Relaxed surfaces of YLi3Sb2 (P-3m1)

Miller indices refer to the conventional cell with roughly a = 4.5 Å, c = 7.1 Å. A slab's termination, or an adsorbate's site, needn't be the most stable one. Unless it was free, the lattice is the bulk crystal's, which may come from another functional.

A (0001) slab (12 Li, 8 Sb and 4 Y atoms), relaxed in r2SCAN+rVV10:
24
Lattice="4.5176 0 0 0 7.8247 0 0 0 29.6151" pbc="T T F"
Li 0 7.776 8.114
Li 0 2.752 8.662
Li 2.259 6.413 8.978
Sb 2.259 1.263 9.299
Sb 0 5.261 9.497
Y 2.259 3.892 11.174
Y 0 0.007 11.286
Sb 0 2.61 12.992
Sb 2.259 6.521 13.025
Li 0 5.214 13.73
Li 2.259 1.306 13.772
Li 2.259 3.942 14.779
Li 0 7.795 14.836
Li 0 2.606 15.843
Li 2.259 6.523 15.885
Sb 2.259 1.303 16.623
Sb 0 5.216 16.59
Y 2.259 3.905 18.329
Y 0 0.02 18.441
Sb 2.259 6.476 20.118
Sb 0 2.649 20.316
Li 0 5.324 20.637
Li 2.259 1.161 20.953
Li 2.259 3.961 21.501

A (0001) slab (6 Li, 4 Sb and 2 Y atoms), relaxed in r2SCAN+rVV10 with the first 5 atoms held:
12
Lattice="4.5176 0 0 -2.2588 3.9124 0 0 0 28.5598" pbc="T T F"
Sb 0 2.608 13.011
Li 2.259 1.304 13.752
Li 0 0 14.808
Li 0 2.608 15.863
Sb 2.259 1.304 16.604
Li 0 0 8.065
Sb 2.259 1.304 9.268
Li 0 2.608 9.357
Y 0 0 11.329
Y 0 0 18.475
Sb 0 2.608 20.102
Li 2.259 1.304 20.984

A (01-11) slab (30 Li, 20 Sb and 10 Y atoms), relaxed in r2SCAN+rVV10:
60
Lattice="8.464 0 0 2.4112 8.7075 0 0 0 32.4649" pbc="T T F"
Li 5.455 7.868 8.094
Li 5.205 1.049 8.271
Li 6.326 5.13 8.255
Sb 8.178 7.102 8.957
Sb 7.123 2.722 9.067
Y 1.216 4.358 9.548
Sb 2.692 1.55 9.558
Sb 3.912 5.995 9.552
Y 10.849 8.705 9.605
Li 4.578 3.42 10.135
Li 5.768 7.776 10.552
Li 5.402 0.902 11.044
Li 6.602 5.15 11.019
Li 7.536 2.603 11.744
Li 8.67 6.971 11.697
Sb 8.135 0.078 12.589
Sb 9.368 4.451 12.553
Y 2.431 1.672 12.774
Y 3.632 6.024 12.777
Sb 5.107 3.274 13.015
Sb 6.325 7.623 13.134
Li 5.721 0.777 13.893
Li 6.932 5.094 13.873
Li 7.858 2.505 14.519
Li 9.042 6.877 14.506
Li 1.483 4.284 15.184
Li 2.687 8.624 15.192
Sb 2.117 1.756 15.923
Sb 3.324 6.113 15.938
Y 4.822 3.355 16.205
Y 6.029 7.703 16.26
Sb 6.322 0.595 16.542
Sb 7.526 4.945 16.526
Li 8.163 2.434 17.273
Li 9.368 6.774 17.281
Li 2.992 8.553 17.946
Li 1.808 4.181 17.959
Li 2.718 1.573 18.572
Li 3.919 5.964 18.592
Sb 4.526 3.435 19.331
Sb 5.744 7.784 19.449
Y 6.009 0.678 19.691
Y 7.218 5.034 19.688
Sb 8.768 2.273 19.876
Sb 9.947 6.607 19.911
Li 3.315 8.455 20.721
Li 2.181 4.087 20.767
Li 3.037 1.449 21.421
Li 4.249 5.909 21.445
Li 5.082 3.283 21.913
Li 6.273 7.638 22.33
Sb 5.748 0.801 22.907
Y 8.465 2.353 22.86
Sb 6.938 5.063 22.912
Y 9.635 6.7 22.917
Sb 3.727 8.336 23.398
Sb 2.672 3.956 23.508
Li 3.235 1.302 24.194
Li 4.524 5.928 24.21
Li 5.396 3.19 24.371

A (01-12) slab (15 Li, 10 Sb and 5 Y atoms), relaxed in r2SCAN+rVV10:
30
Lattice="4.5176 0 0 0 10.6046 0 0 0 26.7321" pbc="T T F"
Sb 2.259 2.14 7.681
Li 0 3.406 7.96
Li 0 7.112 8.123
Y 0 0.102 8.257
Li 2.259 5.099 8.349
Sb 2.259 8.499 8.428
Sb 0 5.071 10.186
Li 2.259 6.59 10.582
Y 2.259 2.853 10.724
Li 0 8.206 10.684
Li 2.259 9.837 10.835
Sb 0 0.706 11.235
Sb 2.259 7.914 12.953
Li 0 9.367 13.258
Li 2.259 0.471 13.366
Y 0 5.774 13.366
Li 0 2.18 13.474
Sb 2.259 3.633 13.78
Sb 0 0.237 15.497
Li 2.259 1.71 15.897
Li 0 3.341 16.048
Y 2.259 8.694 16.008
Li 2.259 4.957 16.151
Sb 0 6.476 16.546
Sb 2.259 3.049 18.304
Li 2.259 6.448 18.383
Y 0 0.84 18.475
Li 0 4.435 18.609
Li 0 8.142 18.772
Sb 2.259 9.407 19.051

A (01-13) slab (36 Li, 24 Sb and 12 Y atoms), relaxed in r2SCAN+rVV10:
72
Lattice="9.0352 0 0 -2.2588 13.7473 0 0 0 27.5218" pbc="T T F"
Li 2.393 0.088 7.777
Li 6.638 0.089 7.783
Sb 2.257 12.273 7.898
Sb 6.774 12.498 7.853
Li -0.003 1.628 8.061
Y -0.033 10.549 8.802
Y 4.547 10.549 8.8
Li -0.004 6.992 9.394
Li 4.518 6.973 9.371
Sb 2.258 8.356 9.409
Sb 6.774 8.38 9.41
Sb 2.224 2.085 9.78
Sb 6.809 2.084 9.793
Li 4.516 3.335 9.956
Li 2.204 5.107 9.968
Li 6.828 5.077 9.987
Li -0.001 3.232 10.441
Y 2.258 13.734 10.594
Y 6.775 13.683 10.727
Li 2.256 10.207 11.45
Li 6.776 10.187 11.515
Li 4.493 8.591 11.639
Sb 0.004 11.713 11.615
Sb 4.511 11.711 11.613
Li 0.024 8.584 11.664
Sb 4.524 5.368 11.801
Sb -0.008 5.412 11.877
Li 2.269 6.95 11.885
Li 6.765 6.979 11.884
Y 2.29 3.3 12.773
Y 6.749 3.311 12.801
Li -0.006 13.569 13.543
Li 4.524 13.569 13.543
Sb -0.001 1.323 13.584
Sb 4.519 1.296 13.556
Li 2.26 11.904 13.716
Li 6.775 11.864 13.806
Sb 2.26 8.698 13.938
Sb 6.775 8.725 13.966
Li 0.006 10.199 13.979
Li 4.511 10.199 13.979
Y -0.031 6.721 14.749
Y 4.545 6.71 14.721
Li 4.529 3.042 15.638
Li -0.01 3.071 15.637
Sb 2.266 4.609 15.645
Sb 6.77 4.653 15.721
Li 2.235 1.436 15.858
Li 6.801 1.429 15.883
Sb -0.004 12.055 15.907
Sb 4.524 12.057 15.909
Li 2.259 13.581 16.007
Li 6.779 13.561 16.072
Y 2.26 10.085 16.795
Y 6.778 10.034 16.928
Li 2.26 6.789 17.081
Li 4.466 4.944 17.535
Li 0.055 4.913 17.554
Li 6.778 6.686 17.565
Sb 0.035 7.936 17.742
Sb 4.485 7.937 17.729
Sb 4.52 1.641 18.112
Sb 0.001 1.664 18.113
Li 2.263 3.028 18.127
Li 6.776 3.048 18.151
Y 0.033 13.219 18.719
Y 4.488 13.219 18.722
Li 2.262 8.393 19.461
Sb 6.778 11.496 19.624
Li -0.135 9.933 19.745
Li 4.656 9.932 19.738
Sb 2.261 11.27 19.669
